Relaxed structures: Fm-3m Pt(111) on Cmcm TaB(111)

12 cells of Pt(111) on 4 of TaB(111), with [10-1] along [11-2]; the film is strained by +1.6% and −0.4% in the plane and −0.6% along its normal. The learned potential PET-MAD placed the film on the substrate, for up to three pairs of terminations. DFT then relaxed up to 6 Å on each side of the interface, with the rest of the substrate held and the rest of the film rigid, and the same atoms of each slab alone.

The interface (B48Pt72Ta48), relaxed in r2SCAN+rVV10:
168
Lattice="3.3637 4.4779 0 -11.4433 8.9559 0 0 0 38.4" pbc="T T F"
B -3.312 3.885 6.731
B 1.231 3.885 6.731
B -9.034 8.363 6.731
B -4.491 8.363 6.731
Ta -5.591 4.509 6.873
Ta -1.048 4.509 6.873
Ta -11.312 8.987 6.873
Ta -6.77 8.987 6.873
Ta -2.131 1.805 7.318
B 0.141 2.53 7.306
Ta -7.853 6.283 7.318
Ta -3.31 6.283 7.318
B -5.58 7.008 7.306
B -1.038 7.008 7.306
Ta -9.032 10.761 7.318
B -6.759 11.486 7.306
B -0.965 3.244 8.837
B -6.687 7.722 8.837
B -2.144 7.722 8.837
B -7.866 12.2 8.837
Ta -3.237 3.955 9.049
Ta 1.306 3.955 9.049
Ta -8.958 8.433 9.049
Ta -4.416 8.433 9.049
Ta 0.211 1.232 9.458
Ta -5.511 5.71 9.458
Ta -0.968 5.71 9.458
Ta -6.69 10.188 9.458
B -2.062 1.944 9.655
B -7.784 6.422 9.655
B -3.241 6.422 9.655
B -8.963 10.9 9.655
B -3.162 2.656 11.033
B 1.38 2.656 11.033
B -8.884 7.134 11.033
B -4.341 7.134 11.033
Ta -0.891 3.373 11.215
Ta -6.613 7.851 11.215
Ta -2.07 7.851 11.215
Ta -7.792 12.329 11.215
Ta -3.164 5.127 11.667
Ta 1.379 5.127 11.667
Ta -8.886 9.605 11.667
Ta -4.343 9.605 11.667
B 0.286 1.364 11.854
B -5.435 5.842 11.854
B -0.893 5.842 11.854
B -6.614 10.32 11.854
B -0.806 2.087 13.217
B -6.528 6.565 13.217
B -1.985 6.565 13.217
B -7.707 11.043 13.217
Ta -3.077 2.802 13.404
Ta 1.465 2.802 13.404
Ta -8.799 7.28 13.404
Ta -4.256 7.28 13.404
Ta -0.809 4.555 13.85
Ta -5.349 4.556 13.857
Ta -11.072 9.03 13.853
Ta -6.529 9.033 13.857
B 1.463 5.275 14.038
B -8.8 9.746 14.047
B -4.256 9.753 14.047
B -3.08 5.272 14.052
B -4.166 5.992 15.425
B 0.368 5.987 15.427
B -9.894 10.461 15.44
B -5.356 10.47 15.428
Ta -0.726 2.222 15.599
Ta -6.446 6.708 15.614
Ta -1.9 6.701 15.597
Ta -7.64 11.167 15.615
Ta 1.547 3.975 16.028
Ta -2.996 3.976 16.07
Ta -8.726 8.446 16.062
Ta -4.168 8.463 16.055
B -5.25 4.707 16.232
B -0.723 4.699 16.207
B -10.974 9.174 16.213
B -6.445 9.172 16.231
B -0.626 0.9 17.527
B -6.345 5.393 17.553
B -1.807 5.409 17.578
B -7.542 9.876 17.634
Ta -4.107 6.136 17.839
Ta -5.269 10.602 17.825
Ta 0.439 6.085 17.858
Ta -9.845 10.591 17.929
Ta -0.658 3.426 18.188
Ta -6.355 7.91 18.227
Ta -1.821 7.854 18.222
Ta -7.582 12.354 18.214
B 1.652 4.103 18.285
B -2.877 4.179 18.445
B -8.632 8.582 18.408
B -4.052 8.575 18.352
Pt -6.211 5.543 19.759
Pt -2.374 2.861 20.219
Pt 2.014 4.836 20.195
Pt -8.087 7.434 20.194
Pt -6.38 9.732 20.187
Pt -0.677 5.106 20.342
Pt -3.442 5.283 20.324
Pt -4.519 7.764 20.254
Pt -10.037 9.115 20.317
Pt 0.357 2.581 20.398
Pt -8.424 11.272 20.426
Pt -1.768 7.526 20.692
Pt 0.224 0.764 22.641
Pt 0.832 5.637 22.633
Pt -4.71 6.319 22.601
Pt -7.401 6.676 22.583
Pt -5.736 8.912 22.604
Pt -8.422 9.323 22.579
Pt -6.752 11.58 22.559
Pt 1.9 3.048 22.734
Pt -0.86 3.374 22.684
Pt -3.599 3.727 22.743
Pt -3.061 8.624 22.68
Pt -1.96 5.909 22.752
Pt -1.039 1.717 24.905
Pt 0.632 3.981 24.937
Pt -4.887 4.743 24.935
Pt -0.442 6.575 24.944
Pt -3.209 6.973 24.93
Pt -5.935 7.351 24.902
Pt -8.662 7.715 24.872
Pt -4.262 9.595 24.92
Pt -6.987 9.962 24.883
Pt -9.723 10.31 24.909
Pt -8.028 12.556 24.925
Pt -2.126 4.329 24.959
Pt 0.436 2.364 27.156
Pt -2.312 2.737 27.156
Pt 2.118 4.603 27.156
Pt -0.63 4.976 27.156
Pt -3.378 5.349 27.156
Pt -6.126 5.722 27.156
Pt -1.696 7.588 27.156
Pt -4.444 7.961 27.156
Pt -7.192 8.335 27.156
Pt -9.941 8.708 27.156
Pt -5.511 10.573 27.156
Pt -8.259 10.947 27.156
Pt 0.238 0.752 29.389
Pt 1.919 2.991 29.389
Pt -0.829 3.364 29.389
Pt -3.577 3.738 29.389
Pt 0.853 5.603 29.389
Pt -1.895 5.977 29.389
Pt -4.643 6.35 29.389
Pt -7.391 6.723 29.389
Pt -2.961 8.589 29.389
Pt -5.71 8.962 29.389
Pt -8.458 9.335 29.389
Pt -6.776 11.574 29.389
Pt -1.028 1.754 31.663
Pt 0.654 3.993 31.663
Pt -2.095 4.367 31.663
Pt -4.843 4.74 31.663
Pt -0.413 6.606 31.663
Pt -3.161 6.979 31.663
Pt -5.909 7.352 31.663
Pt -8.657 7.725 31.663
Pt -4.227 9.591 31.663
Pt -6.975 9.964 31.663
Pt -9.723 10.337 31.663
Pt -8.042 12.576 31.663

The strained slab of Fm-3m Pt(111) alone (Pt72), relaxed in r2SCAN+rVV10:
72
Lattice="3.3637 4.4779 0 -11.4433 8.9559 0 0 0 25.6" pbc="T T F"
Pt 0.401 2.337 7.179
Pt -2.346 2.711 7.178
Pt 2.083 4.576 7.179
Pt -0.664 4.949 7.178
Pt -3.413 5.322 7.177
Pt -6.162 5.692 7.178
Pt -1.731 7.56 7.176
Pt -4.481 7.931 7.178
Pt -7.226 8.304 7.179
Pt -9.976 8.677 7.179
Pt -5.546 10.544 7.178
Pt -8.294 10.916 7.179
Pt 0.202 0.721 9.452
Pt 1.884 2.96 9.452
Pt -0.864 3.334 9.452
Pt -3.613 3.706 9.451
Pt 0.817 5.573 9.452
Pt -1.931 5.945 9.451
Pt -4.68 6.317 9.452
Pt -7.429 6.689 9.453
Pt -2.998 8.556 9.451
Pt -5.747 8.928 9.452
Pt -8.494 9.303 9.452
Pt -6.812 11.541 9.452
Pt -1.063 1.723 11.684
Pt 0.619 3.962 11.684
Pt -2.129 4.335 11.684
Pt -4.878 4.707 11.684
Pt -0.447 6.574 11.684
Pt -3.196 6.947 11.684
Pt -5.944 7.319 11.685
Pt -8.692 7.693 11.684
Pt -4.262 9.559 11.685
Pt -7.01 9.932 11.684
Pt -9.758 10.306 11.684
Pt -8.077 12.545 11.685
Pt 0.424 2.354 13.917
Pt -2.324 2.727 13.917
Pt 2.106 4.593 13.917
Pt -0.642 4.966 13.917
Pt -3.39 5.339 13.917
Pt -6.138 5.712 13.917
Pt -1.708 7.578 13.917
Pt -4.456 7.951 13.917
Pt -7.204 8.325 13.917
Pt -9.953 8.698 13.917
Pt -5.523 10.563 13.917
Pt -8.271 10.937 13.917
Pt 0.226 0.742 16.15
Pt 1.907 2.981 16.15
Pt -0.841 3.354 16.15
Pt -3.589 3.728 16.15
Pt 0.841 5.593 16.15
Pt -1.907 5.967 16.15
Pt -4.655 6.34 16.15
Pt -7.403 6.713 16.15
Pt -2.973 8.579 16.15
Pt -5.721 8.952 16.15
Pt -8.47 9.325 16.15
Pt -6.788 11.564 16.15
Pt -1.04 1.744 18.424
Pt 0.642 3.983 18.424
Pt -2.107 4.357 18.424
Pt -4.855 4.73 18.424
Pt -0.425 6.596 18.424
Pt -3.173 6.969 18.424
Pt -5.921 7.342 18.424
Pt -8.669 7.715 18.424
Pt -4.239 9.581 18.424
Pt -6.987 9.954 18.424
Pt -9.735 10.327 18.424
Pt -8.054 12.566 18.424
